Relaxed structures from a DFT study of a single Rh adatom at a B step (with a triangular microfacet) of Rh(111)

They can include metastable forms and reference structures, such as a clean host or a free molecule. Learned potentials proposed many of the starting structures, and made any amorphous part.

A clean slab (Rh96, net moment 3.7 μB), relaxed in r2SCAN+rVV10 with the first 48 atoms held:
96
Lattice="10.7147 0 0 0 12.564 0 0 0 24.8" pbc="T T F"
Rh 0 4.569 2
Rh 2.679 4.569 2
Rh 5.357 4.569 2
Rh 8.036 4.569 2
Rh 1.339 6.853 2.404
Rh 4.018 6.853 2.404
Rh 6.697 6.853 2.404
Rh 9.375 6.853 2.404
Rh 0 9.137 2.808
Rh 2.679 9.137 2.808
Rh 5.357 9.137 2.808
Rh 8.036 9.137 2.808
Rh 1.339 11.422 3.212
Rh 4.018 11.422 3.212
Rh 6.697 11.422 3.212
Rh 9.375 11.422 3.212
Rh 0 1.142 3.615
Rh 2.679 1.142 3.615
Rh 5.357 1.142 3.615
Rh 8.036 1.142 3.615
Rh 1.339 3.427 4.019
Rh 4.018 3.427 4.019
Rh 6.697 3.427 4.019
Rh 9.375 3.427 4.019
Rh 0 5.711 4.423
Rh 2.679 5.711 4.423
Rh 5.357 5.711 4.423
Rh 8.036 5.711 4.423
Rh 1.339 7.995 4.827
Rh 4.018 7.995 4.827
Rh 6.697 7.995 4.827
Rh 9.375 7.995 4.827
Rh 0 10.28 5.231
Rh 2.679 10.28 5.231
Rh 5.357 10.28 5.231
Rh 8.036 10.28 5.231
Rh 1.339 0 5.634
Rh 4.018 0 5.634
Rh 6.697 0 5.634
Rh 9.375 0 5.634
Rh 0 2.284 6.038
Rh 2.679 2.284 6.038
Rh 5.357 2.284 6.038
Rh 8.036 2.284 6.038
Rh 1.339 4.569 6.442
Rh 4.018 4.569 6.442
Rh 6.697 4.569 6.442
Rh 9.375 4.569 6.442
Rh 0 6.845 6.816
Rh 2.679 6.845 6.816
Rh 5.357 6.845 6.816
Rh 8.036 6.845 6.816
Rh 1.339 9.119 7.241
Rh 4.018 9.119 7.241
Rh 6.697 9.119 7.241
Rh 9.375 9.119 7.241
Rh 0 11.41 7.622
Rh 2.679 11.41 7.622
Rh 5.357 11.41 7.622
Rh 8.036 11.41 7.622
Rh 1.339 1.123 8.043
Rh 4.018 1.123 8.043
Rh 6.697 1.123 8.043
Rh 9.375 1.123 8.043
Rh 0 3.403 8.422
Rh 2.679 3.403 8.422
Rh 5.357 3.403 8.422
Rh 8.036 3.403 8.422
Rh 1.339 5.712 8.824
Rh 4.018 5.712 8.824
Rh 6.697 5.712 8.824
Rh 9.375 5.712 8.824
Rh 0 8.027 9.299
Rh 2.679 8.027 9.299
Rh 5.357 8.027 9.299
Rh 8.036 8.027 9.299
Rh 1.339 10.296 9.629
Rh 4.018 10.296 9.629
Rh 6.697 10.296 9.629
Rh 9.375 10.296 9.629
Rh 0 12.559 10.027
Rh 2.679 12.559 10.027
Rh 5.357 12.559 10.027
Rh 8.036 12.559 10.027
Rh 1.339 2.285 10.417
Rh 4.018 2.285 10.417
Rh 6.697 2.285 10.417
Rh 9.375 2.285 10.417
Rh 0 4.538 10.808
Rh 2.679 4.538 10.808
Rh 5.357 4.538 10.808
Rh 8.036 4.538 10.808
Rh 1.339 6.763 11.163
Rh 4.018 6.763 11.163
Rh 6.697 6.763 11.163
Rh 9.375 6.763 11.163

A clean slab (Rh96), relaxed in PBEsol with the first 48 atoms held:
96
Lattice="10.692 0 0 0 12.5375 0 0 0 24.7477" pbc="T T F"
Rh 0 4.559 1.996
Rh 2.673 4.559 1.996
Rh 5.346 4.559 1.996
Rh 8.019 4.559 1.996
Rh 1.336 6.839 2.399
Rh 4.009 6.839 2.399
Rh 6.682 6.839 2.399
Rh 9.355 6.839 2.399
Rh 0 9.118 2.802
Rh 2.673 9.118 2.802
Rh 5.346 9.118 2.802
Rh 8.019 9.118 2.802
Rh 1.336 11.398 3.205
Rh 4.009 11.398 3.205
Rh 6.682 11.398 3.205
Rh 9.355 11.398 3.205
Rh 0 1.14 3.608
Rh 2.673 1.14 3.608
Rh 5.346 1.14 3.608
Rh 8.019 1.14 3.608
Rh 1.336 3.419 4.011
Rh 4.009 3.419 4.011
Rh 6.682 3.419 4.011
Rh 9.355 3.419 4.011
Rh 0 5.699 4.414
Rh 2.673 5.699 4.414
Rh 5.346 5.699 4.414
Rh 8.019 5.699 4.414
Rh 1.336 7.978 4.817
Rh 4.009 7.978 4.817
Rh 6.682 7.978 4.817
Rh 9.355 7.978 4.817
Rh 0 10.258 5.22
Rh 2.673 10.258 5.22
Rh 5.346 10.258 5.22
Rh 8.019 10.258 5.22
Rh 1.336 0 5.622
Rh 4.009 0 5.622
Rh 6.682 0 5.622
Rh 9.355 0 5.622
Rh 0 2.28 6.026
Rh 2.673 2.28 6.026
Rh 5.346 2.28 6.026
Rh 8.019 2.28 6.026
Rh 1.336 4.559 6.429
Rh 4.009 4.559 6.429
Rh 6.682 4.559 6.429
Rh 9.355 4.559 6.429
Rh 0 6.83 6.8
Rh 2.673 6.83 6.8
Rh 5.346 6.83 6.8
Rh 8.019 6.83 6.8
Rh 1.336 9.101 7.221
Rh 4.009 9.101 7.221
Rh 6.682 9.101 7.221
Rh 9.355 9.101 7.221
Rh 0 11.39 7.601
Rh 2.673 11.39 7.601
Rh 5.346 11.39 7.601
Rh 8.019 11.39 7.601
Rh 1.336 1.123 8.026
Rh 4.009 1.123 8.026
Rh 6.682 1.123 8.026
Rh 9.355 1.123 8.026
Rh 0 3.394 8.404
Rh 2.673 3.394 8.404
Rh 5.346 3.394 8.404
Rh 8.019 3.394 8.404
Rh 1.336 5.698 8.804
Rh 4.009 5.698 8.804
Rh 6.682 5.698 8.804
Rh 9.355 5.698 8.804
Rh 0 8.009 9.275
Rh 2.673 8.009 9.275
Rh 5.346 8.009 9.275
Rh 8.019 8.009 9.275
Rh 1.336 10.273 9.598
Rh 4.009 10.273 9.598
Rh 6.682 10.273 9.598
Rh 9.355 10.273 9.598
Rh 0 12.531 9.998
Rh 2.673 12.531 9.998
Rh 5.346 12.531 9.998
Rh 8.019 12.531 9.998
Rh 1.336 2.28 10.392
Rh 4.009 2.28 10.392
Rh 6.682 2.28 10.392
Rh 9.355 2.28 10.392
Rh 0 4.524 10.777
Rh 2.673 4.524 10.777
Rh 5.346 4.524 10.777
Rh 8.019 4.524 10.777
Rh 1.336 6.744 11.129
Rh 4.009 6.744 11.129
Rh 6.682 6.744 11.129
Rh 9.355 6.744 11.129

A clean slab (Rh96), relaxed in RPBE with the first 48 atoms held:
96
Lattice="10.9002 0 0 0 12.7817 0 0 0 25.2295" pbc="T T F"
Rh 0 4.648 2.035
Rh 2.725 4.648 2.035
Rh 5.45 4.648 2.035
Rh 8.175 4.648 2.035
Rh 1.363 6.972 2.445
Rh 4.088 6.972 2.445
Rh 6.813 6.972 2.445
Rh 9.538 6.972 2.445
Rh 0 9.296 2.856
Rh 2.725 9.296 2.856
Rh 5.45 9.296 2.856
Rh 8.175 9.296 2.856
Rh 1.363 11.62 3.267
Rh 4.088 11.62 3.267
Rh 6.813 11.62 3.267
Rh 9.538 11.62 3.267
Rh 0 1.162 3.678
Rh 2.725 1.162 3.678
Rh 5.45 1.162 3.678
Rh 8.175 1.162 3.678
Rh 1.363 3.486 4.089
Rh 4.088 3.486 4.089
Rh 6.813 3.486 4.089
Rh 9.538 3.486 4.089
Rh 0 5.81 4.5
Rh 2.725 5.81 4.5
Rh 5.45 5.81 4.5
Rh 8.175 5.81 4.5
Rh 1.363 8.134 4.91
Rh 4.088 8.134 4.91
Rh 6.813 8.134 4.91
Rh 9.538 8.134 4.91
Rh 0 10.458 5.321
Rh 2.725 10.458 5.321
Rh 5.45 10.458 5.321
Rh 8.175 10.458 5.321
Rh 1.363 0 5.732
Rh 4.088 0 5.732
Rh 6.813 0 5.732
Rh 9.538 0 5.732
Rh 0 2.324 6.143
Rh 2.725 2.324 6.143
Rh 5.45 2.324 6.143
Rh 8.175 2.324 6.143
Rh 1.363 4.648 6.554
Rh 4.088 4.648 6.554
Rh 6.813 4.648 6.554
Rh 9.538 4.648 6.554
Rh 0 6.961 6.928
Rh 2.725 6.961 6.928
Rh 5.45 6.961 6.928
Rh 8.175 6.961 6.928
Rh 1.363 9.275 7.358
Rh 4.088 9.275 7.358
Rh 6.813 9.275 7.358
Rh 9.538 9.275 7.358
Rh 0 11.61 7.743
Rh 2.725 11.61 7.743
Rh 5.45 11.61 7.743
Rh 8.175 11.61 7.743
Rh 1.363 1.143 8.179
Rh 4.088 1.143 8.179
Rh 6.813 1.143 8.179
Rh 9.538 1.143 8.179
Rh 0 3.459 8.564
Rh 2.725 3.459 8.564
Rh 5.45 3.459 8.564
Rh 8.175 3.459 8.564
Rh 1.363 5.81 8.974
Rh 4.088 5.81 8.974
Rh 6.813 5.81 8.974
Rh 9.538 5.81 8.974
Rh 0 8.166 9.454
Rh 2.725 8.166 9.454
Rh 5.45 8.166 9.454
Rh 8.175 8.166 9.454
Rh 1.363 10.473 9.78
Rh 4.088 10.473 9.78
Rh 6.813 10.473 9.78
Rh 9.538 10.473 9.78
Rh 0 12.773 10.191
Rh 2.725 12.773 10.191
Rh 5.45 12.773 10.191
Rh 8.175 12.773 10.191
Rh 1.363 2.324 10.592
Rh 4.088 2.324 10.592
Rh 6.813 2.324 10.592
Rh 9.538 2.324 10.592
Rh 0 4.61 10.984
Rh 2.725 4.61 10.984
Rh 5.45 4.61 10.984
Rh 8.175 4.61 10.984
Rh 1.363 6.873 11.347
Rh 4.088 6.873 11.347
Rh 6.813 6.873 11.347
Rh 9.538 6.873 11.347
